Relaxed structures from a DFT study of HfCl4 adsorbed on Si0.5Ge0.5(100)-(2×1), with one Cl on each dimer atom

They can include metastable forms and reference structures, such as a clean host or a free molecule. Learned potentials proposed many of the starting structures, and made any amorphous part.

A slab (Cl12Ge28H16HfSi28), relaxed in r2SCAN+rVV10 with the first 32 atoms held:
85
Lattice="11.0667 0 0 0 11.0667 0 0 0 32" pbc="T T F"
H 3.596 0.844 5.008
H 9.13 0.837 5.006
H 4.705 1.918 5.013
H 10.255 1.961 5.027
H 0.814 3.579 5.035
H 6.37 3.603 5.013
H 1.926 4.693 5.019
H 7.489 4.716 5.039
H 9.122 6.337 5.039
H 3.593 6.367 5
H 4.722 7.495 5.027
H 10.248 7.492 5.04
H 0.82 9.111 5.042
H 6.348 9.117 5.04
H 1.931 10.231 5.012
H 7.464 10.232 5.009
Ge 2.767 0 5.954
Ge 8.3 0 5.954
Si 0 2.767 5.954
Ge 5.533 2.767 5.954
Ge 2.767 5.533 5.954
Si 8.3 5.533 5.954
Si 0 8.3 5.954
Si 5.533 8.3 5.954
Si 1.383 1.383 7.337
Ge 6.917 1.383 7.337
Si 4.15 4.15 7.337
Ge 9.683 4.15 7.337
Si 1.383 6.917 7.337
Si 6.917 6.917 7.337
Ge 4.15 9.683 7.337
Ge 9.683 9.683 7.337
Si 2.725 2.805 8.668
Si 0.047 5.513 8.696
Ge 5.536 5.533 8.718
Ge 2.753 8.28 8.735
Si 8.258 8.302 8.682
Si 5.545 11.048 8.709
Ge 0.001 0.044 8.758
Ge 8.331 2.743 8.779
Ge 4.114 1.383 9.987
Ge 9.66 6.897 9.985
Si 1.365 4.127 10.121
Si 6.936 4.161 10.06
Si 1.403 9.703 10.059
Si 9.714 1.402 10.216
Ge 4.162 6.923 10.209
Ge 6.903 9.666 10.156
Ge 5.537 2.773 11.369
Si 8.281 5.537 11.371
Ge 11.057 8.32 11.361
Si 2.77 11.057 11.377
Si 0.033 2.768 11.567
Ge 2.727 5.492 11.591
Si 5.535 8.309 11.629
Ge 8.335 11.063 11.612
Si 1.433 1.297 12.824
Si 6.967 6.843 12.837
Ge 6.831 1.415 12.931
Ge 4.218 4.099 12.932
Ge 9.651 4.229 12.865
Ge 1.294 6.966 12.921
Si 9.777 9.631 12.885
Si 4.103 9.77 12.851
Si 5.012 0.448 14.136
Ge 3.267 2.184 14.113
Ge 7.758 3.326 14.136
Si 6.036 5.097 14.123
Ge 8.814 7.779 14.065
Ge 2.247 8.881 14.098
Si 0.478 10.61 14.079
Si 10.55 6.035 14.153
Cl 11.035 0.077 15.988
Cl 5.55 5.638 16.034
Cl 8.163 8.407 16.047
Cl 2.711 2.691 16.139
Cl 11.013 5.535 16.079
Cl 2.761 8.396 16.14
Cl 5.487 11.014 16.06
Cl 8.269 2.845 16.179
Cl 10.922 8.431 18.562
Cl 8.212 5.745 18.657
Cl 7.264 9.43 19.158
Hf 8.884 7.807 19.44
Cl 9.189 7.579 21.705

A slab (Cl12Ge28H16HfSi28), relaxed in r2SCAN+rVV10 with the first 32 atoms held:
85
Lattice="11.0667 0 0 0 11.0667 0 0 0 32" pbc="T T F"
H 3.596 0.844 5.008
H 9.13 0.837 5.006
H 4.705 1.918 5.013
H 10.255 1.961 5.027
H 0.814 3.579 5.035
H 6.37 3.603 5.013
H 1.926 4.693 5.019
H 7.489 4.716 5.039
H 9.122 6.337 5.039
H 3.593 6.367 5
H 4.722 7.495 5.027
H 10.248 7.492 5.04
H 0.82 9.111 5.042
H 6.348 9.117 5.04
H 1.931 10.231 5.012
H 7.464 10.232 5.009
Ge 2.767 0 5.954
Ge 8.3 0 5.954
Si 0 2.767 5.954
Ge 5.533 2.767 5.954
Ge 2.767 5.533 5.954
Si 8.3 5.533 5.954
Si 0 8.3 5.954
Si 5.533 8.3 5.954
Si 1.383 1.383 7.337
Ge 6.917 1.383 7.337
Si 4.15 4.15 7.337
Ge 9.683 4.15 7.337
Si 1.383 6.917 7.337
Si 6.917 6.917 7.337
Ge 4.15 9.683 7.337
Ge 9.683 9.683 7.337
Si 2.725 2.811 8.667
Si 0.055 5.513 8.7
Ge 5.529 5.534 8.716
Ge 2.753 8.275 8.737
Si 8.265 8.296 8.68
Si 5.543 11.052 8.71
Ge 0.007 0.037 8.756
Ge 8.326 2.747 8.779
Ge 4.114 1.398 9.987
Ge 9.672 6.897 9.989
Si 1.387 4.142 10.132
Si 6.923 4.165 10.06
Si 1.402 9.69 10.064
Ge 6.897 9.651 10.142
Si 9.724 1.406 10.2
Ge 4.144 6.904 10.219
Ge 5.514 2.801 11.387
Si 8.276 5.542 11.357
Ge 0.011 8.297 11.39
Si 2.769 11.063 11.362
Si 0.054 2.774 11.547
Si 5.528 8.286 11.615
Ge 8.339 11.055 11.565
Ge 2.74 5.482 11.661
Si 1.447 1.312 12.815
Ge 9.659 4.224 12.823
Si 6.96 6.835 12.836
Si 4.108 9.765 12.819
Ge 6.84 1.397 12.864
Si 9.764 9.639 12.853
Ge 4.235 4.097 13.041
Ge 1.285 6.94 13.018
Si 0.436 10.651 14.05
Si 5.058 0.418 14.095
Ge 3.294 2.12 14.145
Ge 7.806 3.259 14.083
Ge 8.774 7.827 14.058
Ge 2.215 8.951 14.052
Si 6.138 5.059 14.159
Si 10.448 6.045 14.154
Cl 2.746 5.674 15.567
Cl 10.981 0.06 15.965
Cl 5.63 10.991 15.993
Cl 8.321 2.682 16.099
Cl 10.556 5.482 16.132
Cl 6.026 5.563 16.137
Cl 8.261 8.413 16.071
Cl 2.754 2.323 16.222
Cl 2.83 8.892 16.194
Hf 2.216 6.588 17.713
Cl 0.46 7.946 18.394
Cl 1.735 4.622 18.817
Cl 4.132 7.235 18.818

A slab (Cl12Ge28H16HfSi28), relaxed in r2SCAN+rVV10 with the first 32 atoms held:
85
Lattice="11.0667 0 0 0 11.0667 0 0 0 32" pbc="T T F"
H 3.596 0.844 5.008
H 9.13 0.837 5.006
H 4.705 1.918 5.013
H 10.255 1.961 5.027
H 0.814 3.579 5.035
H 6.37 3.603 5.013
H 1.926 4.693 5.019
H 7.489 4.716 5.039
H 9.122 6.337 5.039
H 3.593 6.367 5
H 4.722 7.495 5.027
H 10.248 7.492 5.04
H 0.82 9.111 5.042
H 6.348 9.117 5.04
H 1.931 10.231 5.012
H 7.464 10.232 5.009
Ge 2.767 0 5.954
Ge 8.3 0 5.954
Si 0 2.767 5.954
Ge 5.533 2.767 5.954
Ge 2.767 5.533 5.954
Si 8.3 5.533 5.954
Si 0 8.3 5.954
Si 5.533 8.3 5.954
Si 1.383 1.383 7.337
Ge 6.917 1.383 7.337
Si 4.15 4.15 7.337
Ge 9.683 4.15 7.337
Si 1.383 6.917 7.337
Si 6.917 6.917 7.337
Ge 4.15 9.683 7.337
Ge 9.683 9.683 7.337
Si 2.725 2.805 8.669
Si 0.047 5.513 8.697
Ge 5.536 5.533 8.719
Ge 2.753 8.281 8.734
Si 8.259 8.302 8.683
Si 5.545 11.049 8.71
Ge 0.001 0.044 8.758
Ge 8.331 2.744 8.778
Ge 4.115 1.384 9.989
Ge 9.661 6.897 9.986
Si 1.365 4.127 10.122
Si 6.937 4.162 10.062
Si 1.404 9.702 10.059
Si 9.714 1.403 10.216
Ge 4.16 6.923 10.21
Ge 6.904 9.667 10.156
Ge 5.538 2.774 11.372
Si 8.282 5.537 11.373
Ge 11.059 8.319 11.362
Si 2.769 11.058 11.377
Si 0.033 2.768 11.569
Ge 2.726 5.492 11.593
Si 5.534 8.31 11.628
Ge 8.335 11.065 11.613
Si 1.433 1.297 12.825
Si 6.965 6.843 12.837
Ge 6.832 1.416 12.935
Ge 4.218 4.1 12.934
Ge 9.65 4.229 12.869
Ge 1.294 6.965 12.925
Si 9.778 9.632 12.882
Si 4.103 9.772 12.85
Si 5.011 0.449 14.138
Ge 3.265 2.186 14.114
Ge 7.758 3.327 14.142
Si 6.036 5.098 14.125
Ge 8.813 7.782 14.06
Ge 2.249 8.882 14.097
Si 0.477 10.61 14.082
Si 10.546 6.036 14.157
Cl 11.031 0.077 15.991
Cl 5.56 5.644 16.039
Cl 8.175 8.418 16.04
Cl 2.705 2.698 16.138
Cl 10.988 5.546 16.09
Cl 2.779 8.393 16.134
Cl 5.485 11.016 16.062
Cl 8.259 2.858 16.191
Cl 11.046 8.39 18.537
Cl 8.054 6.047 18.832
Cl 7.563 9.865 19.044
Hf 8.961 8.072 19.462
Cl 9.256 7.987 21.739

A slab (Cl12Ge28H16HfSi28), relaxed in r2SCAN+rVV10 with the first 32 atoms held:
85
Lattice="11.0667 0 0 0 11.0667 0 0 0 32" pbc="T T F"
H 3.596 0.844 5.008
H 9.13 0.837 5.006
H 4.705 1.918 5.013
H 10.255 1.961 5.027
H 0.814 3.579 5.035
H 6.37 3.603 5.013
H 1.926 4.693 5.019
H 7.489 4.716 5.039
H 9.122 6.337 5.039
H 3.593 6.367 5
H 4.722 7.495 5.027
H 10.248 7.492 5.04
H 0.82 9.111 5.042
H 6.348 9.117 5.04
H 1.931 10.231 5.012
H 7.464 10.232 5.009
Ge 2.767 0 5.954
Ge 8.3 0 5.954
Si 0 2.767 5.954
Ge 5.533 2.767 5.954
Ge 2.767 5.533 5.954
Si 8.3 5.533 5.954
Si 0 8.3 5.954
Si 5.533 8.3 5.954
Si 1.383 1.383 7.337
Ge 6.917 1.383 7.337
Si 4.15 4.15 7.337
Ge 9.683 4.15 7.337
Si 1.383 6.917 7.337
Si 6.917 6.917 7.337
Ge 4.15 9.683 7.337
Ge 9.683 9.683 7.337
Si 2.719 2.803 8.669
Si 0.046 5.505 8.698
Ge 5.54 5.529 8.716
Ge 2.747 8.288 8.734
Si 8.262 8.297 8.679
Si 5.54 11.051 8.709
Ge 0.002 0.05 8.759
Ge 8.339 2.743 8.779
Ge 4.099 1.379 9.991
Ge 9.657 6.884 9.986
Si 1.346 4.104 10.13
Si 6.951 4.165 10.06
Si 1.4 9.714 10.065
Ge 6.915 9.674 10.141
Si 9.735 1.421 10.226
Ge 4.152 6.915 10.193
Ge 5.546 2.767 11.345
Ge 11.055 8.314 11.347
Si 2.745 0.01 11.407
Si 8.294 5.528 11.393
Ge 8.353 0.013 11.593
Si 0.027 2.772 11.638
Ge 2.707 5.479 11.567
Si 5.536 8.308 11.582
Si 6.949 6.859 12.801
Si 4.121 9.756 12.805
Si 1.419 1.294 12.937
Ge 6.856 1.429 12.909
Ge 4.218 4.102 12.89
Ge 1.279 6.942 12.899
Si 9.774 9.632 12.862
Ge 9.643 4.245 12.958
Ge 8.759 7.822 14.046
Si 5.073 0.397 14.092
Ge 3.365 2.15 14.074
Si 5.997 5.137 14.087
Ge 2.308 8.815 14.052
Si 0.516 10.496 14.081
Ge 7.688 3.357 14.16
Si 10.514 6.124 14.183
Cl 0.107 2.734 15.461
Cl 5.484 5.718 15.978
Cl 8.141 8.375 16.041
Cl 5.522 10.939 16.011
Cl 2.848 8.348 16.087
Cl 11.066 10.609 16.09
Cl 3.273 2.721 16.224
Cl 10.944 5.976 16.173
Cl 7.875 2.896 16.256
Hf 0.91 2.079 17.639
Cl 2.314 0.42 18.468
Cl 9.991 1.559 18.689
Cl 1.455 4.011 18.769

A slab (Cl12Ge28H16HfSi28), relaxed in r2SCAN+rVV10 with the first 32 atoms held:
85
Lattice="11.0667 0 0 0 11.0667 0 0 0 32" pbc="T T F"
H 3.596 0.844 5.008
H 9.13 0.837 5.006
H 4.705 1.918 5.013
H 10.255 1.961 5.027
H 0.814 3.579 5.035
H 6.37 3.603 5.013
H 1.926 4.693 5.019
H 7.489 4.716 5.039
H 9.122 6.337 5.039
H 3.593 6.367 5
H 4.722 7.495 5.027
H 10.248 7.492 5.04
H 0.82 9.111 5.042
H 6.348 9.117 5.04
H 1.931 10.231 5.012
H 7.464 10.232 5.009
Ge 2.767 0 5.954
Ge 8.3 0 5.954
Si 0 2.767 5.954
Ge 5.533 2.767 5.954
Ge 2.767 5.533 5.954
Si 8.3 5.533 5.954
Si 0 8.3 5.954
Si 5.533 8.3 5.954
Si 1.383 1.383 7.337
Ge 6.917 1.383 7.337
Si 4.15 4.15 7.337
Ge 9.683 4.15 7.337
Si 1.383 6.917 7.337
Si 6.917 6.917 7.337
Ge 4.15 9.683 7.337
Ge 9.683 9.683 7.337
Si 2.725 2.804 8.667
Si 0.046 5.514 8.697
Ge 5.537 5.533 8.718
Ge 2.753 8.28 8.734
Si 8.258 8.301 8.682
Si 5.547 11.047 8.709
Ge 0.001 0.043 8.757
Ge 8.332 2.743 8.778
Ge 4.115 1.382 9.984
Ge 9.659 6.898 9.988
Si 1.365 4.126 10.119
Si 6.94 4.164 10.06
Si 1.399 9.699 10.058
Si 9.713 1.4 10.216
Ge 4.164 6.925 10.209
Ge 6.905 9.665 10.157
Ge 5.541 2.772 11.362
Si 8.281 5.541 11.376
Ge 11.053 8.321 11.367
Si 2.77 11.053 11.37
Si 0.032 2.768 11.563
Ge 2.727 5.494 11.587
Si 5.538 8.308 11.631
Ge 8.336 11.061 11.616
Si 1.431 1.292 12.812
Si 6.97 6.847 12.848
Si 4.102 9.77 12.849
Ge 6.831 1.417 12.93
Ge 4.225 4.102 12.92
Ge 9.654 4.23 12.864
Ge 1.294 6.963 12.919
Si 9.773 9.628 12.896
Si 5.012 0.447 14.134
Ge 3.267 2.186 14.085
Ge 7.762 3.327 14.135
Si 6.037 5.095 14.124
Ge 8.814 7.78 14.091
Ge 2.248 8.878 14.094
Si 0.482 10.609 14.079
Si 10.55 6.036 14.154
Cl 11.056 0.078 15.992
Cl 5.541 5.627 16.035
Cl 2.606 2.793 16.07
Cl 11.012 5.543 16.082
Cl 8.255 8.32 16.109
Cl 2.756 8.384 16.135
Cl 5.492 11.001 16.053
Cl 8.285 2.845 16.174
Cl 5.366 2.838 18.547
Cl 2.68 0.121 18.639
Cl 1.697 3.791 19.183
Hf 3.339 2.183 19.43
Cl 3.667 1.935 21.69
